Relaxed structures: Fm-3m Co2MnSi(111) on P63/mmc Ru(0001)

3 cells of Co2MnSi(111) on 7 of Ru(0001), with [1-21] along [5-4-10]; the film is strained by +4.6% and +4.6% in the plane and −5.1% along its normal. The learned potential PET-MAD placed the film on the substrate, for up to three pairs of terminations. DFT then relaxed up to 6 Å on each side of the interface, with the rest of the substrate held and the rest of the film rigid, and the same atoms of each slab alone.

The interface (24 Co, 12 Mn, 42 Ru and 12 Si atoms), relaxed in r2SCAN+rVV10:
90
Lattice="-1.3496 7.0126 0 -5.3983 -4.6751 0 0 0 38.4" pbc="T T F"
Ru -5.397 -3.118 7.306
Ru -4.048 -0.78 7.306
Ru -1.349 -0.78 7.306
Ru -5.397 1.557 7.306
Ru -2.698 1.557 7.306
Ru -4.048 3.895 7.306
Ru -1.349 3.895 7.306
Ru -5.398 -1.558 9.358
Ru -2.699 -1.558 9.358
Ru -4.049 0.779 9.358
Ru -1.349 0.78 9.358
Ru -5.398 3.117 9.358
Ru -2.699 3.117 9.358
Ru -1.349 5.455 9.358
Ru -5.399 -3.118 11.51
Ru -4.049 -0.78 11.51
Ru -1.35 -0.78 11.51
Ru -5.399 1.557 11.51
Ru -2.7 1.557 11.51
Ru -4.049 3.895 11.51
Ru -1.35 3.895 11.51
Ru -5.417 -1.558 13.644
Ru -2.696 -1.574 13.644
Ru -4.044 0.79 13.644
Ru -1.353 0.77 13.654
Ru -5.406 3.121 13.654
Ru -2.702 3.116 13.655
Ru -1.347 5.454 13.654
Ru -4.049 -0.781 15.697
Ru -5.413 -3.114 15.771
Ru -1.348 -0.798 15.772
Ru -5.388 1.567 15.77
Ru -2.675 1.587 15.779
Ru -4.037 3.857 15.781
Ru -1.388 3.899 15.781
Ru -2.78 -1.601 17.795
Ru -5.397 -1.47 17.794
Ru -3.977 0.733 17.791
Ru -1.388 0.737 17.866
Ru -5.415 3.166 17.866
Ru -1.299 5.44 17.864
Ru -2.703 3.114 18.549
Mn -4.826 1.694 19.789
Mn -0.406 1.982 19.787
Mn -2.867 5.662 19.788
Co -3.449 -2.944 20.317
Co -6.221 -0.222 20.315
Co -2.477 0.816 20.316
Si -2.699 3.113 21.177
Si -4.048 -0.784 21.307
Si -1.351 7.008 21.392
Co -4.5 1.557 22.086
Co -0.451 2.33 22.085
Co -3.143 5.449 22.086
Mn -6.294 -0.015 22.808
Mn -2.259 0.777 22.808
Mn -4.94 3.899 22.809
Co -4.049 -0.783 23.616
Co -2.698 3.111 23.577
Co -1.349 7.008 23.633
Si -4.484 1.557 24.427
Si -0.452 2.335 24.427
Si -3.143 5.438 24.427
Co -6.287 -0.008 25.23
Co -2.239 0.771 25.23
Co -4.938 3.888 25.23
Mn -4.038 -0.788 25.994
Mn -6.737 2.329 25.994
Mn -2.688 3.108 25.994
Co -5.837 -2.346 26.757
Co -4.488 1.55 26.757
Co -3.138 5.446 26.757
Si -6.287 -0.008 27.521
Si -2.239 0.771 27.521
Si -4.938 3.888 27.521
Co -4.038 -0.788 28.284
Co -6.737 2.329 28.284
Co -2.688 3.108 28.284
Mn -5.837 -2.346 29.047
Mn -4.488 1.55 29.047
Mn -3.138 5.446 29.047
Co -6.287 -0.008 29.811
Co -2.239 0.771 29.811
Co -4.938 3.888 29.811
Si -4.038 -0.788 30.574
Si -6.737 2.329 30.574
Si -2.688 3.108 30.574
Co -5.837 -2.346 31.338
Co -4.488 1.55 31.338
Co -3.138 5.446 31.338

The strained slab of Fm-3m Co2MnSi(111) alone (24 Co, 12 Mn and 12 Si atoms), relaxed in r2SCAN+rVV10:
48
Lattice="-1.3496 7.0126 0 -5.3983 -4.6751 0 0 0 25.6" pbc="T T F"
Mn -4.497 1.548 6.803
Mn -0.449 2.327 6.803
Mn -3.148 5.444 6.803
Co -2.248 0.769 7.668
Co -4.947 3.885 7.668
Co -0.898 4.664 7.668
Si -4.047 -0.79 8.452
Si -2.697 3.106 8.452
Si -1.348 7.002 8.452
Co -5.845 -2.349 9.215
Co -4.495 1.547 9.215
Co -3.146 5.443 9.215
Mn -6.294 -0.012 10.03
Mn -2.245 0.768 10.03
Mn -4.945 3.884 10.03
Co -4.046 -0.79 10.789
Co -6.745 2.326 10.789
Co -2.696 3.105 10.789
Si -5.843 -2.349 11.585
Si -4.494 1.546 11.585
Si -3.144 5.442 11.585
Co -6.295 -0.011 12.418
Co -2.246 0.768 12.418
Co -4.945 3.885 12.418
Mn -4.046 -0.791 13.182
Mn -6.745 2.326 13.182
Mn -2.696 3.105 13.182
Co -5.845 -2.349 13.945
Co -4.495 1.547 13.945
Co -3.146 5.443 13.945
Si -6.295 -0.011 14.709
Si -2.246 0.768 14.709
Si -4.945 3.885 14.709
Co -4.046 -0.791 15.472
Co -6.745 2.326 15.472
Co -2.696 3.105 15.472
Mn -5.845 -2.349 16.235
Mn -4.495 1.547 16.235
Mn -3.146 5.443 16.235
Co -6.295 -0.011 16.999
Co -2.246 0.768 16.999
Co -4.945 3.885 16.999
Si -4.046 -0.791 17.762
Si -6.745 2.326 17.762
Si -2.696 3.105 17.762
Co -5.845 -2.349 18.526
Co -4.495 1.547 18.526
Co -3.146 5.443 18.526

The interface (24 Co, 12 Mn, 42 Ru and 12 Si atoms), relaxed in r2SCAN+rVV10:
90
Lattice="-1.3496 7.0126 0 -5.3983 -4.6751 0 0 0 38.4" pbc="T T F"
Ru -5.397 -3.118 7.297
Ru -4.048 -0.78 7.297
Ru -1.349 -0.78 7.297
Ru -5.397 1.557 7.297
Ru -2.698 1.557 7.297
Ru -4.048 3.895 7.297
Ru -1.349 3.895 7.297
Ru -5.398 -1.558 9.349
Ru -2.699 -1.558 9.349
Ru -4.049 0.779 9.349
Ru -1.349 0.78 9.349
Ru -5.398 3.117 9.349
Ru -2.699 3.117 9.349
Ru -1.349 5.455 9.349
Ru -5.399 -3.118 11.5
Ru -4.049 -0.78 11.5
Ru -1.35 -0.78 11.5
Ru -5.399 1.557 11.5
Ru -2.7 1.557 11.5
Ru -4.049 3.895 11.5
Ru -1.35 3.895 11.5
Ru -5.409 -1.569 13.644
Ru -2.69 -1.574 13.648
Ru -4.04 0.778 13.643
Ru -5.395 3.134 13.646
Ru -2.723 3.113 13.647
Ru -1.359 5.465 13.643
Ru -1.354 0.779 13.658
Ru -4.037 -0.806 15.716
Ru -5.384 1.583 15.713
Ru -1.381 3.899 15.715
Ru -5.403 -3.135 15.787
Ru -1.367 -0.768 15.788
Ru -2.685 1.564 15.788
Ru -4.052 3.897 15.857
Ru -5.417 -1.472 17.751
Ru -4.118 0.724 17.751
Ru -1.268 5.427 17.751
Ru -1.35 0.779 17.906
Ru -2.782 -1.552 17.964
Ru -5.366 3.046 17.954
Ru -2.661 3.185 17.961
Co -4.954 -2.493 19.72
Co -3.459 1.624 19.721
Co -2.379 5.52 19.722
Mn -5.396 -0.006 20.133
Mn -4.052 3.887 20.244
Mn -1.348 0.769 20.396
Co -1.789 3.157 20.949
Co -3.193 -0.803 20.954
Co -5.812 2.298 20.953
Si -4.957 -2.321 21.93
Si -3.613 1.529 21.93
Si -2.22 5.444 21.932
Co -5.395 -0.008 22.635
Co -1.345 0.771 22.715
Co -4.045 3.888 22.653
Mn -3.148 -0.793 23.389
Mn -5.839 2.331 23.389
Mn -1.8 3.113 23.388
Co -4.945 -2.34 24.198
Co -3.599 1.547 24.199
Co -2.24 5.444 24.199
Si -5.39 -0.009 25.041
Si -1.342 0.77 25.041
Si -4.041 3.886 25.041
Co -3.141 -0.789 25.805
Co -5.84 2.328 25.805
Co -1.792 3.107 25.805
Mn -4.941 -2.347 26.568
Mn -3.591 1.549 26.568
Mn -2.241 5.445 26.568
Co -5.39 -0.009 27.331
Co -1.342 0.77 27.331
Co -4.041 3.886 27.331
Si -3.141 -0.789 28.095
Si -5.84 2.328 28.095
Si -1.792 3.107 28.095
Co -4.941 -2.347 28.858
Co -3.591 1.549 28.858
Co -2.241 5.445 28.858
Mn -5.39 -0.009 29.622
Mn -1.342 0.77 29.622
Mn -4.041 3.886 29.622
Co -3.141 -0.789 30.385
Co -5.84 2.328 30.385
Co -1.792 3.107 30.385
Si -4.941 -2.347 31.149
Si -3.591 1.549 31.149
Si -2.241 5.445 31.149

The strained slab of Fm-3m Co2MnSi(111) alone (24 Co, 12 Mn and 12 Si atoms), relaxed in r2SCAN+rVV10:
48
Lattice="-1.3496 7.0126 0 -5.3983 -4.6751 0 0 0 25.6" pbc="T T F"
Co -4.953 -2.342 7
Co -3.604 1.554 7
Co -2.254 5.45 7
Mn -5.403 -0.004 7.711
Mn -1.354 0.775 7.711
Mn -4.053 3.892 7.711
Co -3.153 -0.783 8.377
Co -5.853 2.333 8.377
Co -1.804 3.112 8.377
Si -4.952 -2.342 9.248
Si -3.603 1.554 9.248
Si -2.253 5.45 9.248
Co -5.403 -0.004 10.076
Co -1.354 0.775 10.076
Co -4.053 3.892 10.076
Mn -3.154 -0.783 10.779
Mn -5.853 2.334 10.779
Mn -1.804 3.113 10.779
Co -4.952 -2.342 11.569
Co -3.602 1.554 11.569
Co -2.253 5.45 11.569
Si -5.4 -0.005 12.418
Si -1.352 0.774 12.418
Si -4.051 3.891 12.418
Co -3.151 -0.784 13.182
Co -5.85 2.333 13.182
Co -1.802 3.112 13.182
Mn -4.95 -2.342 13.945
Mn -3.601 1.553 13.945
Mn -2.251 5.449 13.945
Co -5.4 -0.005 14.709
Co -1.352 0.774 14.709
Co -4.051 3.891 14.709
Si -3.151 -0.784 15.472
Si -5.85 2.333 15.472
Si -1.802 3.112 15.472
Co -4.95 -2.342 16.235
Co -3.601 1.553 16.235
Co -2.251 5.449 16.235
Mn -5.4 -0.005 16.999
Mn -1.352 0.774 16.999
Mn -4.051 3.891 16.999
Co -3.151 -0.784 17.762
Co -5.85 2.333 17.762
Co -1.802 3.112 17.762
Si -4.95 -2.342 18.526
Si -3.601 1.553 18.526
Si -2.251 5.449 18.526

The strained slab of Fm-3m Co2MnSi(111) alone (24 Co, 12 Mn and 12 Si atoms), relaxed in r2SCAN+rVV10:
48
Lattice="-1.3496 7.0126 0 -5.3983 -4.6751 0 0 0 25.6" pbc="T T F"
Si -4.032 -0.79 7.081
Si -6.731 2.326 7.081
Si -2.683 3.106 7.081
Co -6.283 -0.011 7.715
Co -2.234 0.769 7.715
Co -4.933 3.885 7.715
Mn -5.837 -2.347 8.291
Mn -4.487 1.549 8.291
Mn -3.138 5.445 8.291
Co -4.037 -0.789 9.293
Co -6.736 2.328 9.293
Co -2.688 3.107 9.293
Si -6.294 -0.008 10.033
Si -2.245 0.772 10.033
Si -4.944 3.888 10.033
Co -5.844 -2.345 10.812
Co -4.494 1.551 10.812
Co -3.144 5.447 10.812
Mn -4.05 -0.785 11.616
Mn -2.701 3.111 11.616
Mn -1.351 7.007 11.616
Co -2.251 0.774 12.418
Co -4.95 3.89 12.418
Co -0.901 4.669 12.418
Si -4.5 1.553 13.182
Si -0.452 2.332 13.182
Si -3.151 5.449 13.182
Co -4.05 -0.785 13.945
Co -2.701 3.111 13.945
Co -1.351 7.007 13.945
Mn -2.251 0.774 14.709
Mn -4.95 3.89 14.709
Mn -0.901 4.669 14.709
Co -4.5 1.553 15.472
Co -0.452 2.332 15.472
Co -3.151 5.449 15.472
Si -4.05 -0.785 16.235
Si -2.701 3.111 16.235
Si -1.351 7.007 16.235
Co -2.251 0.774 16.999
Co -4.95 3.89 16.999
Co -0.901 4.669 16.999
Mn -4.5 1.553 17.762
Mn -0.452 2.332 17.762
Mn -3.151 5.449 17.762
Co -4.05 -0.785 18.526
Co -2.701 3.111 18.526
Co -1.351 7.007 18.526
